Relaxed structures from a DFT study of an N dangling bond (backed by three Ga) near the interface of Si3N4 on the polar faces of GaN

They can include metastable forms and reference structures, such as a clean host or a free molecule. Learned potentials proposed many of the starting structures, and made any amorphous part.

A reaction's end (Ga75H22N146Si50, net moment 1 μB), relaxed in HSE06:
293
Lattice="11.4786 0 0 -0.4415 11.4701 0 -0.2932 -0.2245 23.9293" pbc="T T T"
H 7.26 10.291 0.002
N 10.163 1.235 0.431
N 0.048 6.626 0.539
N 9.183 4.405 0.684
N 6.992 1.969 0.818
N 3.836 2.708 0.837
N 0.762 3.568 0.83
N 6.127 4.979 0.76
N 2.171 8.855 0.836
N 10.548 9.642 0.774
N 4.31 11.084 0.773
N 1.691 0.434 0.857
N 3.062 5.772 0.884
N 5.264 8.077 0.901
N 7.423 10.401 0.992
N 8.339 7.337 1.114
Ga 8.743 2.493 1.245
Ga 10.175 7.846 1.324
Ga 9.236 10.97 1.307
Ga 6.535 0.268 1.439
Ga 0.405 1.681 1.352
Ga 5.684 3.166 1.413
Ga 10.952 4.875 1.414
Ga 4.755 6.259 1.421
Ga 1.792 7.027 1.369
Ga 0.845 10.184 1.385
Ga 3.38 0.896 1.455
Ga 2.582 4.079 1.465
Ga 7.837 5.521 1.479
Ga 3.917 9.339 1.497
Ga 6.992 8.626 1.552
N 0.356 1.741 3.333
N 8.8 2.501 3.267
N 10.967 4.83 3.336
N 10.114 7.847 3.306
N 9.221 10.937 3.291
N 6.535 0.192 3.395
N 3.478 0.944 3.405
N 5.651 3.258 3.371
N 2.57 3.998 3.408
N 7.871 5.531 3.4
N 4.818 6.314 3.39
N 1.694 7.088 3.354
N 3.91 9.363 3.414
N 0.816 10.121 3.36
N 7 8.615 3.463
Ga 1.683 0.449 3.981
Ga 10.093 1.234 3.988
Ga 7.014 1.993 3.952
Ga 3.899 2.73 4.03
Ga 0.803 3.507 3.996
Ga 9.217 4.258 3.988
Ga 6.096 5.023 4.032
Ga 3.025 5.803 3.981
Ga -0.05 6.597 4.015
Ga 8.352 7.331 4.005
Ga 2.121 8.861 4.023
Ga 10.531 9.648 3.972
Ga 7.459 10.429 4.005
Ga 5.228 8.081 4.06
Ga 4.348 11.155 4.056
N 7.008 1.984 5.927
N 9.217 4.27 5.937
N 3.022 5.803 5.947
N 10.528 9.645 5.933
N 1.688 0.455 5.957
N 10.093 1.22 5.953
N 3.902 2.74 5.979
N 0.809 3.508 5.952
N 6.113 5.029 5.969
N -0.066 6.58 5.961
N 8.344 7.342 5.95
N 5.227 8.093 5.992
N 2.131 8.873 5.97
N 7.455 10.412 5.957
N 4.345 11.157 5.999
Ga 6.561 0.207 6.598
Ga 3.446 0.962 6.62
Ga 0.38 1.729 6.62
Ga 8.763 2.488 6.585
Ga 5.674 3.238 6.593
Ga 2.577 4.021 6.599
Ga 10.981 4.786 6.592
Ga 7.885 5.551 6.562
Ga 4.783 6.297 6.602
Ga 1.712 7.083 6.593
Ga 10.102 7.875 6.598
Ga 7.006 8.622 6.574
Ga 3.895 9.369 6.612
Ga 0.808 10.149 6.617
Ga 9.217 10.909 6.609
N 8.759 2.495 8.537
N 5.668 3.234 8.544
N 10.992 4.789 8.543
N 7.881 5.564 8.5
N 4.788 6.287 8.548
N 1.717 7.086 8.535
N 10.109 7.902 8.548
N 6.997 8.625 8.519
N 6.549 0.192 8.56
N 3.446 0.963 8.575
N 0.389 1.726 8.593
N 2.578 4.017 8.557
N 3.893 9.354 8.551
N 0.816 10.146 8.589
N 9.215 10.907 8.57
Ga 9.205 4.299 9.128
Ga -0.054 6.599 9.139
Ga 8.335 7.352 9.121
Ga 5.235 8.08 9.141
Ga 10.087 1.226 9.193
Ga 6.994 1.977 9.188
Ga 3.897 2.748 9.214
Ga 0.834 3.513 9.239
Ga 6.129 5.015 9.157
Ga 3.013 5.798 9.2
Ga 2.133 8.857 9.22
Ga 7.444 10.395 9.188
Ga 4.32 11.139 9.176
Ga 1.706 0.44 9.279
Ga 10.546 9.677 9.283
N 8.344 7.375 11.036
N 10.063 1.242 11.133
N 9.2 4.338 11.052
N 6.142 4.981 11.108
N 3.005 5.802 11.145
N -0.06 6.633 11.059
N 5.247 8.044 11.078
N 4.281 11.088 11.112
N 6.993 1.96 11.155
N 3.896 2.755 11.169
N 0.829 3.528 11.234
N 2.145 8.831 11.178
N 7.429 10.392 11.159
N 1.717 0.424 11.258
N 10.553 9.739 11.316
Ga 6.477 0.156 11.716
Ga 8.774 2.563 11.697
Ga 10.961 4.866 11.653
Ga 7.873 5.62 11.716
Ga 4.799 6.248 11.706
Ga 10.09 7.894 11.734
Ga 6.999 8.583 11.706
Ga 3.931 9.277 11.747
Ga 0.354 1.711 11.844
Ga 5.666 3.215 11.773
Ga 1.674 7.05 11.818
Ga 3.489 0.959 11.858
Ga 2.605 4.051 11.921
Ga 9.128 11 11.863
Ga 0.929 10.102 12.006
H 3.74 1.11 13.441
H 0.213 1.522 13.387
N 8.947 2.949 13.549
N 6.109 0.011 13.551
N 10.797 5.195 13.588
N 8.086 5.769 13.631
N 5.017 6.09 13.602
N 9.993 7.811 13.63
N 6.982 8.27 13.595
N 1.396 7.128 13.74
N 4.056 8.671 13.741
N 2.948 4.275 13.798
N 9.028 -0.002 13.938
N 5.576 3.126 13.871
H -0.015 4.533 14.01
N 1.564 9.81 13.959
H 6.545 3.38 14.088
Si 9.156 4.569 14.079
H 4.263 9.604 14.125
Si 8.399 7.409 14.152
Si 5.494 7.599 14.194
Si -0.222 6.833 14.266
Si 4.551 4.64 14.359
H 0.454 2.656 14.466
Si 2.381 8.334 14.481
H 9.324 10.974 14.487
Si 5.611 1.336 14.584
Si 6.963 11.18 14.622
Si 8.843 1.716 14.713
N 0.557 3.398 15.16
N 7.264 1.374 15.286
Si 2.178 3.91 15.271
Si 0.898 10.594 15.254
N 1.527 0.801 15.503
N 9.208 4.322 15.745
N 10.676 10.648 15.678
N 3.369 2.741 15.844
N 4.661 0.467 15.9
N 10.107 1.837 15.905
N 5.693 7.645 15.905
N 8.467 7.851 15.859
N 6.59 10.172 15.924
N -0.393 6.784 16.016
N 4.701 4.831 16.088
Si 10.617 3.46 16.175
N 2.805 8.04 16.17
Si -0.092 0.805 16.278
Si 3.025 1.178 16.273
H 9.041 5.107 16.359
N 1.95 5.254 16.401
Si 7.037 8.585 16.437
Si 9.805 7.582 16.903
Si 4.377 7.928 16.899
N 1.288 10.025 16.893
Si 5.273 10.866 16.914
Si 4.533 3.34 16.98
H 6.415 2.052 17.064
Si 3.444 5.394 17.204
Si 0.494 5.75 17.153
Si -0.363 10.2 17.299
N 4.246 9.577 17.518
N 11.068 4.217 17.615
Si 2.512 9.163 17.595
N 5.687 2.356 17.715
N 2.587 1.355 17.917
H 6.804 6.081 17.904
N 10.303 8.916 17.939
N -0.137 0.32 17.999
N 9.402 6.433 18.098
N 4.063 6.698 18.1
N 6.839 0.124 18.166
N 3.499 4.002 18.201
N 7.088 8.771 18.15
H 2.038 0.616 18.326
N 0.612 6.745 18.585
H 8.733 2.154 18.685
Si 7.941 6.016 18.84
Si 2.681 2.723 18.933
Si 7.37 10.369 18.865
Si 5.894 1.28 19.148
N 9.651 2.218 19.111
Si 10.064 3.898 19.053
N 2.114 8.846 19.329
Si 10.366 0.693 19.411
N 8.362 4.443 19.364
Si 10.579 6.513 19.375
N 8.979 10.683 19.479
Si 10.108 9.302 19.644
Si 6.515 8.138 19.72
Si 4.284 6.278 19.82
N 4.983 -0.075 19.95
Si 1.611 7.266 19.934
N 1.321 3.031 19.971
N 3.84 2.272 20.093
N 10.942 4.979 20.079
N 5.428 4.897 20.175
N 2.573 5.862 20.269
N 7.519 6.896 20.289
N 9.922 7.772 20.316
N 4.908 7.925 20.266
N 6.644 9.769 20.308
N 6.408 2.478 20.362
Si 7.108 4.049 20.444
N 2.143 0.318 20.5
Si 1.14 4.659 20.61
N -0.021 9.897 20.583
Si 1.724 10.061 20.572
Si 4.9 3.351 20.748
Si 3.777 0.719 20.796
Si 4.798 9.743 20.796
Si 1.134 1.599 21.048
N 10.991 0.949 21.129
H -0.379 10.702 21.108
Si 8.727 7.434 21.499
H 0.162 8.223 21.499
N 0.712 7.366 21.551
N 3.152 9.88 21.662
Si 7.3 10.159 21.886
N 8.353 0.356 22.11
N 7.347 4.318 22.182
N 0.786 4.83 22.319
N 8.353 8.902 22.258
H 7.542 0.919 22.376
N 4.51 3.583 22.407
N 9.554 6.054 22.381
N 5.552 10.155 22.392
N 4.065 0.919 22.473
Si 9.804 1.286 22.488
N 1.669 2.294 22.538
N 10.118 3.055 22.521
H 5.271 6.012 22.53
Si -0.153 6.236 22.64
Si 8.962 4.422 22.84
H 6.702 6.845 22.824
Si 5.75 4.681 22.941
Si 3.415 2.38 23.046
Si 0.379 3.357 23.037
Si 4.064 10.817 22.95
H 7.244 7.119 23.274
H 1.935 8.63 23.745
H 10.16 9.407 23.684
H 4.998 7.91 23.813

A reaction's end (Ga75H22N146Si50, net moment 1 μB), relaxed in HSE06:
293
Lattice="11.4786 0 0 -0.4415 11.4701 0 -0.2932 -0.2245 23.9293" pbc="T T T"
H 7.301 10.258 0.004
N 10.169 1.223 0.432
N 0.045 6.622 0.542
N 9.19 4.394 0.688
N 7.004 1.955 0.81
N 3.848 2.707 0.835
N 0.773 3.562 0.833
N 6.146 4.973 0.765
N 2.18 8.849 0.837
N 10.556 9.626 0.796
N 4.314 11.079 0.767
N 1.697 0.424 0.857
N 3.07 5.769 0.886
N 5.282 8.069 0.899
N 8.331 7.334 0.968
N 7.437 10.384 0.995
Ga 8.749 2.491 1.251
Ga 9.247 10.963 1.318
Ga 6.546 0.254 1.433
Ga 0.414 1.675 1.352
Ga 5.7 3.163 1.406
Ga 10.96 4.869 1.414
Ga 4.767 6.251 1.42
Ga 1.793 7.021 1.368
Ga 10.157 7.829 1.361
Ga 0.856 10.175 1.398
Ga 3.387 0.895 1.451
Ga 2.593 4.076 1.467
Ga 7.857 5.539 1.483
Ga 3.931 9.329 1.49
Ga 7.017 8.599 1.565
N 0.363 1.736 3.332
N 8.807 2.496 3.269
N 10.976 4.826 3.337
N 10.119 7.84 3.322
N 9.231 10.931 3.297
N 6.545 0.184 3.39
N 3.486 0.94 3.402
N 5.663 3.252 3.367
N 2.579 3.993 3.409
N 7.883 5.535 3.398
N 4.827 6.309 3.39
N 1.701 7.083 3.354
N 3.921 9.356 3.409
N 0.826 10.116 3.368
N 7.015 8.604 3.467
Ga 1.692 0.446 3.983
Ga 10.101 1.23 3.991
Ga 7.021 1.985 3.951
Ga 3.91 2.726 4.027
Ga 0.811 3.503 3.996
Ga 9.223 4.256 3.988
Ga 6.109 5.018 4.027
Ga 3.034 5.799 3.98
Ga -0.041 6.593 4.02
Ga 8.363 7.325 4.021
Ga 2.133 8.854 4.023
Ga 10.541 9.64 3.98
Ga 7.466 10.42 4.007
Ga 5.239 8.076 4.059
Ga 4.356 11.15 4.052
N 7.014 1.98 5.926
N 9.223 4.267 5.937
N 3.029 5.799 5.947
N 10.535 9.642 5.938
N 1.695 0.453 5.957
N 10.1 1.217 5.954
N 3.909 2.737 5.976
N 0.815 3.505 5.952
N 6.121 5.025 5.967
N -0.059 6.576 5.966
N 8.35 7.338 5.961
N 5.234 8.09 5.992
N 2.138 8.869 5.97
N 7.462 10.408 5.958
N 4.351 11.153 5.995
Ga 6.567 0.203 6.597
Ga 3.453 0.959 6.618
Ga 0.387 1.726 6.621
Ga 8.769 2.485 6.584
Ga 5.68 3.236 6.591
Ga 2.583 4.018 6.597
Ga 10.987 4.782 6.593
Ga 7.891 5.546 6.565
Ga 4.79 6.294 6.6
Ga 1.72 7.08 6.594
Ga 10.11 7.872 6.603
Ga 7.011 8.619 6.577
Ga 3.902 9.366 6.611
Ga 0.816 10.146 6.618
Ga 9.223 10.906 6.61
N 8.763 2.493 8.537
N 5.671 3.233 8.542
N 10.997 4.787 8.544
N 7.885 5.561 8.502
N 4.792 6.285 8.547
N 1.721 7.085 8.535
N 7.001 8.624 8.521
N 6.553 0.191 8.559
N 3.45 0.963 8.574
N 0.393 1.725 8.594
N 2.582 4.015 8.555
N 10.113 7.901 8.552
N 3.896 9.353 8.55
N 0.82 10.145 8.589
N 9.218 10.906 8.571
Ga 9.21 4.297 9.128
Ga -0.05 6.598 9.139
Ga 8.338 7.351 9.121
Ga 5.238 8.079 9.14
Ga 10.091 1.225 9.193
Ga 6.997 1.976 9.187
Ga 3.901 2.747 9.213
Ga 0.838 3.511 9.239
Ga 6.132 5.013 9.155
Ga 3.017 5.796 9.198
Ga 2.137 8.856 9.22
Ga 7.447 10.394 9.188
Ga 4.323 11.138 9.174
Ga 1.711 0.439 9.278
Ga 10.55 9.676 9.283
N 8.345 7.375 11.035
N 10.066 1.242 11.133
N 9.202 4.338 11.052
N 6.144 4.981 11.107
N 3.006 5.801 11.143
N -0.058 6.633 11.058
N 5.247 8.044 11.076
N 4.281 11.089 11.109
N 6.995 1.962 11.154
N 3.897 2.756 11.169
N 0.83 3.527 11.234
N 2.146 8.832 11.178
N 7.43 10.393 11.158
N 1.719 0.424 11.258
N 10.555 9.74 11.316
Ga 6.477 0.158 11.712
Ga 8.777 2.563 11.697
Ga 10.963 4.866 11.652
Ga 7.874 5.62 11.714
Ga 4.8 6.247 11.702
Ga 10.092 7.894 11.731
Ga 7 8.584 11.703
Ga 3.932 9.278 11.745
Ga 0.356 1.711 11.844
Ga 5.667 3.216 11.772
Ga 1.676 7.051 11.816
Ga 3.491 0.96 11.857
Ga 2.605 4.051 11.921
Ga 9.129 11 11.861
Ga 0.929 10.104 12.007
H 3.74 1.114 13.441
H 0.218 1.517 13.387
N 6.103 0.019 13.545
N 8.95 2.951 13.548
N 10.798 5.198 13.586
N 8.085 5.77 13.629
N 5.013 6.092 13.598
N 9.992 7.812 13.627
N 6.98 8.27 13.592
N 1.396 7.131 13.738
N 4.053 8.674 13.738
N 2.941 4.281 13.799
N 9.024 0.002 13.936
N 5.569 3.131 13.87
H -0.016 4.534 14.01
N 1.557 9.813 13.964
H 6.538 3.386 14.092
Si 9.158 4.571 14.076
Si 8.399 7.41 14.147
H 4.262 9.606 14.123
Si 5.49 7.601 14.187
Si -0.222 6.835 14.264
Si 4.543 4.645 14.357
H 0.454 2.652 14.466
Si 2.377 8.338 14.479
H 9.316 10.975 14.489
Si 5.602 1.341 14.579
Si 6.956 11.19 14.614
Si 8.84 1.72 14.713
N 0.552 3.398 15.157
N 7.258 1.381 15.28
Si 2.17 3.917 15.273
Si 0.887 10.591 15.262
N 1.515 0.798 15.515
N 9.208 4.324 15.742
N 10.665 10.641 15.689
N 3.358 2.744 15.844
N 4.653 0.471 15.896
N 10.101 1.836 15.91
N 5.687 7.649 15.896
N 8.466 7.857 15.852
N 6.58 10.18 15.911
N -0.393 6.791 16.013
N 4.689 4.835 16.086
Si 10.615 3.459 16.173
N 2.801 8.042 16.168
Si -0.104 0.799 16.288
Si 3.016 1.181 16.276
H 9.048 5.111 16.354
N 1.937 5.258 16.408
Si 7.031 8.594 16.417
Si 9.802 7.584 16.898
Si 4.373 7.931 16.894
N 1.278 10.02 16.9
Si 5.266 10.871 16.906
Si 4.522 3.344 16.979
H 6.404 2.056 17.057
Si 3.434 5.398 17.203
Si 0.478 5.754 17.162
Si -0.372 10.193 17.312
N 4.241 9.581 17.515
N 11.064 4.211 17.614
Si 2.507 9.162 17.597
N 5.678 2.36 17.71
H 6.829 6.02 17.768
N 2.588 1.357 17.924
N -0.149 0.312 18.01
N 10.288 8.911 17.95
N 9.409 6.427 18.083
N 4.063 6.702 18.097
N 7.07 8.788 18.126
N 6.837 0.132 18.159
N 3.492 4.006 18.202
H 2.043 0.616 18.335
N 0.585 6.75 18.598
H 8.731 2.146 18.695
Si 7.924 5.987 18.753
Si 2.672 2.73 18.937
Si 7.362 10.372 18.853
Si 5.893 1.286 19.141
N 9.648 2.209 19.125
Si 10.058 3.892 19.051
N 8.352 4.432 19.329
N 2.109 8.846 19.331
Si 10.361 0.684 19.423
Si 10.547 6.518 19.397
N 8.965 10.674 19.506
Si 6.489 8.137 19.677
Si 10.083 9.277 19.656
Si 4.274 6.281 19.818
N 4.972 -0.065 19.941
Si 1.596 7.265 19.933
N 1.302 3.029 19.966
N 3.817 2.292 20.116
N 10.928 4.974 20.079
N 5.422 4.906 20.175
N 7.481 6.872 20.17
N 2.563 5.864 20.262
N 4.89 7.939 20.256
N 6.625 9.769 20.289
N 6.396 2.486 20.353
Si 7.109 4.056 20.43
N 9.85 7.761 20.35
N 2.136 0.315 20.501
Si 1.125 4.658 20.607
N -0.036 9.882 20.584
Si 1.711 10.058 20.572
Si 3.769 0.73 20.792
Si 4.896 3.364 20.754
Si 4.771 9.741 20.779
N 10.991 0.935 21.138
Si 1.132 1.6 21.05
H -0.391 10.694 21.102
Si 8.6 7.339 21.514
N 0.692 7.361 21.542
H 0.131 8.209 21.489
N 3.141 9.884 21.663
Si 7.233 10.217 21.859
N 8.344 0.371 22.114
N 7.369 4.304 22.17
N 0.793 4.828 22.319
N 8.327 8.925 22.253
N 4.526 3.619 22.415
N 9.569 6.013 22.367
N 5.536 10.166 22.377
N 4.073 0.932 22.468
H 7.553 0.927 22.455
Si 9.816 1.282 22.497
N 1.681 2.296 22.536
N 10.135 3.041 22.527
H 7.317 7.223 22.492
H 5.445 6.096 22.565
Si -0.159 6.227 22.639
Si 8.978 4.4 22.841
Si 5.79 4.713 22.941
Si 4.05 10.826 22.947
Si 3.431 2.399 23.043
Si 0.393 3.355 23.04
H 1.937 8.626 23.746
H 10.204 9.39 23.707
H 5.028 7.887 23.811
H 7.957 7.148 23.877
